Relaxed structures: P-3m1 SnS2(0001) on P-6m2 InSe(0001)

9 cells of SnS2(0001) on 7 of InSe(0001), with [2-1-10] along [5-4-10]; the film is strained by −3.1% and −3.1% in the plane and +3.5% along its normal. The learned potential PET-MAD placed the film on the substrate, for up to three pairs of terminations. DFT then relaxed up to 6 Å on each side of the interface, with the rest of the substrate held and the rest of the film rigid, and the same atoms of each slab alone.

The interface (56 In, 72 S, 56 Se and 36 Sn atoms), relaxed in r2SCAN+rVV10:
220
Lattice="-2.013 10.4598 0 -8.0519 -6.9732 0 0 0 69.12" pbc="T T F"
Se -8.047 -6.966 6.927
Se -6.034 -3.48 6.927
Se -8.047 0.007 6.927
Se -4.021 0.007 6.927
Se -6.034 3.493 6.927
Se -2.008 3.493 6.927
Se -4.021 6.98 6.927
In -8.047 -4.643 8.199
In -6.034 -1.156 8.199
In -2.008 -1.156 8.199
In -8.047 2.331 8.199
In -4.021 2.331 8.199
In -6.034 5.817 8.199
In -2.008 5.817 8.199
In -8.052 -4.649 10.988
In -6.039 -1.162 10.988
In -2.013 -1.162 10.988
In -8.052 2.324 10.988
In -4.026 2.324 10.988
In -6.039 5.811 10.988
In -2.013 5.811 10.988
Se -6.039 -3.487 12.256
Se -8.052 0 12.256
Se -4.026 0 12.256
Se 0 0 12.256
Se -6.039 3.487 12.256
Se -2.013 3.487 12.256
Se -4.026 6.973 12.256
Se -8.052 -2.324 15.378
Se -4.026 -2.324 15.378
Se -6.039 1.162 15.378
Se -2.013 1.162 15.378
Se -8.052 4.649 15.378
Se -4.026 4.649 15.378
Se -2.013 8.135 15.378
In -6.039 -3.487 16.646
In -8.052 0 16.646
In -4.026 0 16.646
In 0 0 16.646
In -6.039 3.487 16.646
In -2.013 3.487 16.646
In -4.026 6.973 16.646
In -6.039 -3.487 19.434
In -8.052 0 19.434
In -4.026 0 19.434
In 0 0 19.434
In -6.039 3.487 19.434
In -2.013 3.487 19.434
In -4.026 6.973 19.434
Se -8.052 -2.324 20.702
Se -4.026 -2.324 20.702
Se -6.039 1.162 20.702
Se -2.013 1.162 20.702
Se -8.052 4.649 20.702
Se -4.026 4.649 20.702
Se -2.013 8.135 20.702
Se -6.039 -3.487 23.823
Se -8.052 0 23.823
Se -4.026 0 23.823
Se 0 0 23.823
Se -6.039 3.487 23.823
Se -2.013 3.487 23.823
Se -4.026 6.973 23.823
In -8.052 -4.649 25.091
In -6.039 -1.162 25.091
In -2.013 -1.162 25.091
In -8.052 2.324 25.091
In -4.026 2.324 25.091
In -6.039 5.811 25.091
In -2.013 5.811 25.091
In -8.052 -4.649 27.879
In -6.039 -1.162 27.879
In -2.013 -1.162 27.879
In -8.052 2.324 27.879
In -4.026 2.324 27.879
In -6.039 5.811 27.879
In -2.013 5.811 27.879
Se -6.039 -3.487 29.147
Se -8.052 0 29.147
Se -4.026 0 29.147
Se 0 0 29.147
Se -6.039 3.487 29.147
Se -2.013 3.487 29.147
Se -4.026 6.973 29.147
Se -8.052 -2.324 32.268
Se -4.026 -2.324 32.268
Se -6.039 1.162 32.268
Se -2.013 1.162 32.268
Se -8.052 4.649 32.268
Se -4.026 4.649 32.268
Se -2.013 8.135 32.268
In -6.037 -3.488 33.529
In -8.052 0.002 33.528
In -4.026 0 33.537
In 0 0.002 33.531
In -6.041 3.487 33.529
In -2.012 3.485 33.53
In -4.029 6.972 33.529
In -6.029 -3.495 36.31
In -8.051 0.011 36.308
In -4.028 -0.001 36.33
In -0.002 0.009 36.315
In -6.05 3.486 36.311
In -2.009 3.474 36.313
In -4.043 6.964 36.311
Se -8.039 -2.32 37.551
Se -4.032 -2.33 37.592
Se -6.044 1.173 37.585
Se -2.009 1.157 37.594
Se -8.054 4.649 37.593
Se -4.027 4.631 37.566
Se -2.031 8.135 37.554
S -8.039 -6.006 40.914
S -5.349 -3.673 40.913
S -2.645 -1.35 40.92
S -6.02 -0.216 40.932
S -3.341 2.139 40.921
S -6.679 3.281 40.912
S -3.986 5.641 40.949
S -8.724 -2.513 40.963
S -9.354 0.952 40.961
Sn -6.689 -2.137 42.443
Sn -4.002 0.193 42.419
Sn -7.35 1.353 42.442
Sn -1.324 2.517 42.437
Sn -4.675 3.686 42.425
Sn -8.028 4.842 42.396
Sn -5.345 7.173 42.426
Sn -2.655 9.493 42.434
Sn -1.99 6.008 42.489
S -7.352 -4.081 43.929
S -4.666 -1.742 43.931
S -1.994 0.582 43.932
S -5.338 1.743 43.931
S -8.693 2.92 43.927
S -6.025 5.231 43.918
S -8.012 -0.581 43.962
S -2.675 4.056 43.954
S -3.341 7.572 43.953
S -8.032 -6.004 47.018
S -5.348 -3.68 47.018
S -8.703 -2.518 47.018
S -2.664 -1.355 47.018
S -6.019 -0.193 47.018
S -9.374 0.969 47.018
S -3.335 2.131 47.018
S -6.69 3.293 47.018
S -4.006 5.618 47.018
Sn -6.69 -2.131 48.526
Sn -4.006 0.193 48.526
Sn -7.361 1.355 48.526
Sn -1.322 2.518 48.526
Sn -4.677 3.68 48.526
Sn -8.032 4.842 48.526
Sn -1.993 6.004 48.526
Sn -5.348 7.166 48.526
Sn -2.664 9.491 48.526
S -7.362 -4.07 50.032
S -4.678 -1.745 50.032
S -8.033 -0.583 50.032
S -1.994 0.579 50.032
S -5.349 1.741 50.032
S -8.704 2.903 50.032
S -2.665 4.066 50.032
S -6.02 5.228 50.032
S -3.336 7.552 50.032
S -8.032 -6.004 53.154
S -5.348 -3.68 53.154
S -8.703 -2.518 53.154
S -2.664 -1.355 53.154
S -6.019 -0.193 53.154
S -9.374 0.969 53.154
S -3.335 2.131 53.154
S -6.69 3.293 53.154
S -4.006 5.618 53.154
Sn -6.69 -2.131 54.661
Sn -4.006 0.193 54.661
Sn -7.361 1.355 54.661
Sn -1.322 2.518 54.661
Sn -4.677 3.68 54.661
Sn -8.032 4.842 54.661
Sn -1.993 6.004 54.661
Sn -5.348 7.166 54.661
Sn -2.664 9.491 54.661
S -7.362 -4.07 56.168
S -4.678 -1.745 56.168
S -8.033 -0.583 56.168
S -1.994 0.579 56.168
S -5.349 1.741 56.168
S -8.704 2.903 56.168
S -2.665 4.066 56.168
S -6.02 5.228 56.168
S -3.336 7.552 56.168
S -8.025 -6.001 59.237
S -5.341 -3.677 59.237
S -8.696 -2.514 59.237
S -2.657 -1.352 59.237
S -6.012 -0.19 59.237
S -9.367 0.972 59.237
S -3.328 2.134 59.237
S -6.683 3.297 59.237
S -3.999 5.621 59.237
Sn -6.684 -2.131 60.741
Sn -4 0.194 60.741
Sn -7.355 1.356 60.741
Sn -1.316 2.518 60.741
Sn -4.671 3.68 60.741
Sn -8.026 4.842 60.741
Sn -1.987 6.005 60.741
Sn -5.342 7.167 60.741
Sn -2.658 9.491 60.741
S -7.357 -4.07 62.246
S -4.673 -1.745 62.246
S -8.028 -0.583 62.246
S -1.989 0.579 62.246
S -5.344 1.741 62.246
S -8.699 2.903 62.246
S -2.66 4.066 62.246
S -6.015 5.228 62.246
S -3.331 7.552 62.246

The strained slab of P-3m1 SnS2(0001) alone (72 S and 36 Sn atoms), relaxed in r2SCAN+rVV10:
108
Lattice="-2.013 10.4598 0 -8.0519 -6.9732 0 0 0 34.56" pbc="T T F"
S -8.025 -5.999 6.626
S -5.34 -3.675 6.628
S -8.695 -2.511 6.628
S -2.655 -1.35 6.627
S -6.011 -0.187 6.628
S -9.366 0.975 6.628
S -3.327 2.136 6.626
S -6.683 3.296 6.628
S -3.998 5.623 6.628
Sn -6.681 -2.124 8.132
Sn -3.996 0.2 8.131
Sn -7.353 1.362 8.132
Sn -1.313 2.525 8.131
Sn -4.669 3.687 8.132
Sn -8.024 4.849 8.131
Sn -1.984 6.011 8.132
Sn -5.339 7.174 8.132
Sn -2.655 9.498 8.131
S -7.353 -4.063 9.638
S -4.67 -1.738 9.637
S -8.026 -0.576 9.637
S -1.985 0.586 9.636
S -5.343 1.748 9.636
S -8.697 2.911 9.635
S -2.658 4.072 9.636
S -6.013 5.236 9.634
S -3.328 7.56 9.636
S -8.033 -6.005 12.706
S -5.349 -3.681 12.706
S -8.704 -2.519 12.706
S -2.665 -1.356 12.706
S -6.02 -0.194 12.706
S -9.375 0.968 12.706
S -3.336 2.13 12.706
S -6.691 3.292 12.706
S -4.007 5.617 12.706
Sn -6.691 -2.132 14.213
Sn -4.007 0.192 14.213
Sn -7.362 1.354 14.213
Sn -1.323 2.517 14.213
Sn -4.678 3.679 14.213
Sn -8.033 4.841 14.213
Sn -1.994 6.003 14.213
Sn -5.349 7.165 14.213
Sn -2.665 9.49 14.213
S -7.363 -4.071 15.72
S -4.679 -1.746 15.72
S -8.034 -0.584 15.72
S -1.995 0.578 15.72
S -5.35 1.74 15.72
S -8.705 2.902 15.72
S -2.666 4.065 15.72
S -6.021 5.227 15.72
S -3.337 7.551 15.72
S -8.033 -6.005 18.842
S -5.349 -3.681 18.842
S -8.704 -2.519 18.842
S -2.665 -1.356 18.842
S -6.02 -0.194 18.842
S -9.375 0.968 18.842
S -3.336 2.13 18.842
S -6.691 3.292 18.842
S -4.007 5.617 18.842
Sn -6.691 -2.132 20.349
Sn -4.007 0.192 20.349
Sn -7.362 1.354 20.349
Sn -1.323 2.517 20.349
Sn -4.678 3.679 20.349
Sn -8.033 4.841 20.349
Sn -1.994 6.003 20.349
Sn -5.349 7.165 20.349
Sn -2.665 9.49 20.349
S -7.363 -4.071 21.856
S -4.679 -1.746 21.856
S -8.034 -0.584 21.856
S -1.995 0.578 21.856
S -5.35 1.74 21.856
S -8.705 2.902 21.856
S -2.666 4.065 21.856
S -6.021 5.227 21.856
S -3.337 7.551 21.856
S -8.026 -6.002 24.925
S -5.342 -3.678 24.925
S -8.697 -2.515 24.925
S -2.658 -1.353 24.925
S -6.013 -0.191 24.925
S -9.368 0.971 24.925
S -3.329 2.134 24.925
S -6.684 3.296 24.925
S -4 5.62 24.925
Sn -6.685 -2.132 26.429
Sn -4.001 0.193 26.429
Sn -7.356 1.355 26.429
Sn -1.317 2.517 26.429
Sn -4.672 3.679 26.429
Sn -8.027 4.842 26.429
Sn -1.988 6.004 26.429
Sn -5.343 7.166 26.429
Sn -2.659 9.49 26.429
S -7.358 -4.071 27.934
S -4.674 -1.746 27.934
S -8.029 -0.584 27.934
S -1.99 0.578 27.934
S -5.345 1.74 27.934
S -8.7 2.902 27.934
S -2.661 4.065 27.934
S -6.016 5.227 27.934
S -3.332 7.551 27.934
